Relaxed surfaces of AgAu3Sc4O8 (R-3m)

Miller indices refer to the conventional cell with roughly a = 6.4 Å, c = 18.2 Å. A slab's termination, or an adsorbate's site, needn't be the most stable one. Unless it was free, the lattice is the bulk crystal's, which may come from another functional.

A (10-11) slab (2 Ag, 6 Au, 16 O and 8 Sc atoms), relaxed in PBEsol with the first 16 atoms held:
32
Lattice="6.4125 0 0 -3.2063 6.3558 0 0 0 24.0588" pbc="T T F"
O 3.206 1.932 10.089
O 0 1.992 10.084
Ag 0 0 10.69
Au 3.206 0 10.69
Sc -1.603 3.178 10.69
Sc 1.603 3.178 10.69
O 0 4.424 11.291
O 3.206 4.364 11.296
O 1.593 2.746 12.763
O 4.82 2.746 12.763
Au 1.603 0.809 13.346
Au 4.809 0.809 13.346
Sc 0 3.987 13.346
Sc 3.206 3.987 13.346
O -1.593 5.227 13.93
O 1.593 5.227 13.93
O 1.591 1.118 7.523
O 4.822 1.118 7.523
Sc 0 2.202 8.109
Sc 3.206 2.154 8.095
Au -1.624 5.547 8.126
Au 1.624 5.547 8.126
O -1.625 3.568 8.573
O 1.625 3.568 8.573
O 0 3.584 15.427
O 3.206 3.639 15.438
Au 0 1.621 15.912
Ag 3.206 1.589 15.852
Sc -1.606 4.989 15.94
Sc 1.606 4.989 15.94
O 0 5.984 16.55
O 3.206 6.064 16.528

A (10-14) slab (3 Ag, 9 Au, 24 O and 12 Sc atoms), relaxed in PBEsol:
48
Lattice="6.4125 0 0 0 9.5811 0 0 0 25.4728" pbc="T T F"
O 0.742 1.143 7.473
O 3.589 2.249 7.72
Sc 1.81 2.71 7.749
Au 1.221 8.883 8.099
O 1.546 7.051 8.956
O 1.556 4.316 9.107
O 4.79 7.004 9.077
Au 3.381 0.998 9.25
Ag 6.082 1.44 9.386
Sc 6.317 5.723 9.404
Sc 3.222 5.778 9.389
O 4.758 4.464 9.493
Au 1.565 3.115 10.836
O 3.186 9.303 10.801
O 6.352 9.274 10.85
Sc 1.547 8.016 10.9
Sc 4.785 7.97 10.895
Au 4.728 3.189 11.022
O 0.004 6.585 11.21
O 3.126 6.631 11.169
O 1.575 1.893 12.496
O 4.743 1.869 12.549
Sc 3.165 0.499 12.736
Sc 6.358 0.499 12.736
Au 0.01 5.289 12.736
Ag 3.146 5.289 12.736
O 4.743 8.709 12.924
O 1.575 8.686 12.976
O 3.126 3.947 14.303
O 0.004 3.993 14.263
Au 4.728 7.39 14.45
O 6.352 1.304 14.623
Sc 1.547 2.562 14.573
Sc 4.785 2.608 14.578
Au 1.565 7.463 14.636
O 3.186 1.276 14.672
O 4.758 6.115 15.98
Sc 3.222 4.801 16.083
Sc 6.317 4.856 16.069
Ag 6.082 9.138 16.086
Au 3.381 -0.001 16.223
O 4.79 3.574 16.396
O 1.556 6.263 16.366
O 1.546 3.527 16.517
Au 1.221 1.696 17.374
Sc 1.81 7.869 17.724
O 3.589 8.329 17.753
O 0.742 9.435 18

A (11-20) slab (4 Ag, 12 Au, 32 O and 16 Sc atoms), relaxed in PBEsol with the first 24 atoms held:
64
Lattice="7.1187 0 0 1.3424 9.4865 0 0 0 27.725" pbc="T T F"
O 3.95 1.314 12.249
O 4.511 8.172 12.249
Sc 2.115 2.372 12.259
Au 5.675 2.372 12.259
O 7.4 3.429 12.27
O 1.062 6.058 12.27
Au 2.786 7.115 12.259
Sc 6.346 7.115 12.259
Ag 0 0 13.863
Sc 3.559 0 13.863
O 1.778 1.083 13.863
O 2.496 3.701 13.863
Sc 0.671 4.743 13.863
Au 4.231 4.743 13.863
O 5.965 5.785 13.863
O 6.683 8.404 13.863
O 3.95 1.314 15.476
Sc 2.115 2.372 15.466
Au 5.675 2.372 15.466
O 7.4 3.429 15.455
O 1.062 6.058 15.455
Au 2.786 7.115 15.466
Sc 6.346 7.115 15.466
O 4.511 8.172 15.476
O 1.833 0.978 7.472
O 6.628 8.508 7.472
Ag 0 0 7.635
Sc 3.559 0 7.659
O 3.89 1.338 9.095
Sc 1.86 2.217 9.077
O 7.346 3.336 9.132
O 1.115 6.15 9.132
Sc 6.601 7.27 9.077
O 4.571 8.148 9.095
Au 5.656 2.308 9.156
Au 2.805 7.179 9.156
Sc 0.671 4.743 10.542
O 2.461 3.604 10.575
O 6 5.883 10.575
Au 0 0 10.727
Sc 3.559 0 10.71
O 1.729 1.002 10.702
Ag 4.231 4.743 10.706
O 6.732 8.484 10.702
O 2.46 3.709 17.026
Sc 0.671 4.743 17.015
Ag 4.231 4.743 16.951
O 6.001 5.778 17.026
Au 0 0 17.097
Sc 3.559 0 17.176
O 1.721 1.1 17.153
O 6.74 8.387 17.153
O 3.981 1.42 18.566
Au 5.682 2.442 18.561
Sc 2.363 2.541 18.636
Sc 6.098 6.946 18.636
Au 2.779 7.045 18.561
O 4.48 8.067 18.566
O 7.459 3.405 18.669
O 1.002 6.082 18.669
Sc 0.671 4.743 20.082
O 2.44 3.807 20.248
Au 4.231 4.743 20.162
O 6.022 5.68 20.248

A (20-25) slab (5 Ag, 15 Au, 40 O and 20 Sc atoms), relaxed in PBEsol with the first 22 atoms held:
80
Lattice="6.4125 0 0 -3.2063 15.2822 0 0 0 25.9475" pbc="T T F"
O 0 7.666 10.92
Au 0 3.363 11.869
Ag 3.206 3.363 11.869
Au -1.603 11.005 11.869
Au 1.603 11.005 11.869
O 0 14.289 12.844
O 3.206 14.343 12.818
O 1.613 6.659 12.858
O 4.799 6.659 12.858
Sc 1.603 0.384 12.974
Sc 4.809 0.384 12.974
Sc 0 8.025 12.974
Sc 3.206 8.025 12.974
O 3.206 1.707 13.13
O 0 1.761 13.104
O -1.613 9.391 13.09
O 1.613 9.391 13.09
Au 1.603 5.045 14.079
Au 4.809 5.045 14.079
Au 0 12.686 14.079
Ag 3.206 12.686 14.079
O 0 8.383 15.027
Ag 0 0.302 8.055
Au 3.206 0.265 8.213
O 3.206 10.913 8.4
O 0 10.96 8.445
O 1.603 3.324 8.453
O 4.81 3.324 8.453
O 0 13.517 8.587
Sc 0 4.634 8.712
Sc 3.206 4.655 8.717
O 1.592 5.923 8.711
O 4.82 5.923 8.711
Sc -1.609 12.089 8.719
Sc 1.609 12.089 8.719
O 3.206 13.529 8.671
Au 1.58 1.809 9.714
Au 4.832 1.809 9.714
Au 3.206 9.392 9.692
Ag 0 9.393 9.767
O 0 4.994 10.711
O 3.206 5.045 10.69
Sc 1.609 6.412 10.653
Sc 4.804 6.412 10.653
O -1.586 12.648 10.69
O 1.586 12.648 10.69
Sc 0 14.021 10.728
Sc 3.206 14.005 10.745
O 1.601 0.108 10.869
O 4.811 0.108 10.869
O 3.206 7.771 10.889
O 3.206 8.281 15.034
O 1.595 0.629 15.057
O 4.817 0.629 15.057
O 1.597 3.381 15.212
O 4.815 3.381 15.212
Sc -1.599 9.69 15.217
Sc 1.599 9.69 15.217
Sc 0 1.964 15.289
Sc 3.206 1.964 15.288
O 3.206 11.001 15.318
O 0 11.064 15.275
Au 3.206 6.541 16.147
Ag 0 6.633 16.22
Au -1.624 14.287 16.251
Au 1.624 14.287 16.251
O 0 2.457 17.209
O 3.206 2.486 17.216
Sc 1.58 3.765 17.219
Sc 4.832 3.765 17.219
Sc 0 11.645 17.232
Sc 3.206 11.582 17.251
O 3.206 5.06 17.43
O -1.554 10.196 17.369
O 1.554 10.196 17.369
O 0 5.059 17.49
O -1.623 12.773 17.552
O 1.623 12.773 17.552
Au 1.777 8.159 17.721
Au 4.636 8.159 17.721

A (11-20) slab (8 Ag, 24 Au, 64 O and 32 Sc atoms), relaxed in PBEsol:
128
Lattice="7.1187 0 0 2.6848 18.9731 0 0 0 27.725" pbc="T T F"
O 6.672 8.504 7.493
O 3.217 10.415 7.516
O 3.801 13.36 7.527
O 7.38 15.179 7.458
Sc 2.049 14.296 7.647
Au 5.584 14.272 7.583
Sc 4.924 9.431 7.68
Ag 1.389 9.464 7.68
Sc 3.491 11.864 8.907
O 8.747 12.933 9.034
O 3.822 1.507 9.053
O 7.395 3.282 9.068
Sc 6.663 7.327 9.13
O 4.601 8.117 9.128
O 5.328 10.783 9.108
Au 7.038 11.857 9.1
O 2.334 15.606 9.087
Sc 7.389 16.373 9.112
Sc 2.028 2.351 9.241
Au 5.612 2.39 9.154
O 1.128 6.13 9.175
Au 2.821 7.16 9.202
Au 4.122 16.557 9.181
O 5.824 17.583 9.164
Sc 3.673 0.058 10.483
Sc 7.67 4.707 10.514
O 8.086 17.847 10.534
O 2.426 3.664 10.645
O 5.975 5.908 10.559
O 3.092 10.556 10.644
O 3.787 13.121 10.645
O 1.719 1.007 10.677
Ag 4.206 4.792 10.735
Au 1.358 9.544 10.73
Sc 2.08 14.239 10.732
Ag 5.567 14.157 10.742
O 7.339 15.226 10.735
Au 2.681 18.91 10.65
O 6.74 8.52 10.767
Sc 4.839 9.467 10.753
O 3.942 1.321 12.218
O 1.014 6.048 12.239
O 5.892 17.677 12.19
Sc 2.109 2.37 12.285
Au 5.667 2.373 12.257
O 7.393 3.424 12.262
Au 2.745 7.097 12.292
Sc 6.299 7.07 12.272
O 4.477 8.16 12.304
O 5.292 10.794 12.282
Sc 3.459 11.856 12.254
Au 7.018 11.859 12.295
O 8.746 12.922 12.286
O 2.431 15.556 12.298
Au 4.164 16.621 12.267
Sc 7.72 16.645 12.251
Sc 0.674 4.752 13.813
O 7.303 15.274 13.837
Sc 6.236 18.965 13.788
O 1.772 1.082 13.859
O 2.497 3.701 13.859
Au 4.229 4.745 13.863
O 5.961 5.787 13.888
O 6.678 8.397 13.861
Sc 4.894 9.479 13.937
Ag 8.456 9.482 13.868
O 3.114 10.569 13.866
O 3.839 13.188 13.866
Sc 2.016 14.238 13.912
Au 5.571 14.232 13.862
O 8.021 17.884 13.864
Ag 9.798 18.969 13.857
O 3.95 1.308 15.443
Au 5.675 2.372 15.43
O 7.403 3.435 15.439
O 1.088 6.069 15.427
Sc 3.452 11.857 15.44
Au 4.088 16.584 15.433
O 5.819 17.646 15.421
Sc 2.116 2.37 15.471
Au 2.822 7.134 15.458
Sc 6.378 7.158 15.474
O 4.55 8.191 15.535
O 5.285 10.808 15.507
Au 7.01 11.859 15.468
O 8.736 12.91 15.464
O 2.357 15.535 15.486
Sc 7.641 16.557 15.453
Au 0.016 0.057 16.995
Ag 4.225 4.67 16.983
Sc 0.738 4.752 16.993
O 5.997 5.739 16.99
O 3.061 10.493 17.048
Ag 5.548 14.279 16.99
O 8.082 18.007 16.958
Sc 6.182 18.954 16.972
O 1.75 1.07 17.081
O 2.445 3.634 17.08
Au 1.338 9.424 17.075
O 3.768 13.151 17.08
O 6.744 8.361 17.191
Sc 5.016 9.544 17.242
Sc 9.012 14.193 17.211
O 7.317 15.395 17.166
Au 2.78 7.07 18.544
Sc 3.37 11.838 18.484
Au 4.163 16.646 18.523
O 3.986 1.296 18.617
Au 5.696 2.37 18.625
O 0.992 6.119 18.638
Sc 6.046 6.886 18.613
O 4.481 8.097 18.561
Au 6.954 11.877 18.571
O 2.471 15.616 18.55
Sc 8.006 16.814 18.595
O 5.943 17.603 18.597
O 7.404 3.447 18.691
O 5.165 10.994 18.672
O 8.738 12.769 18.657
Sc 2.148 2.378 18.818
Sc 6.266 18.918 20.045
Ag 2.731 18.951 20.045
Sc 0.706 4.81 20.078
Au 4.242 4.785 20.142
O 1.874 0.929 20.209
O 2.459 3.874 20.199
O 8.014 17.991 20.232
O 6.037 5.692 20.267
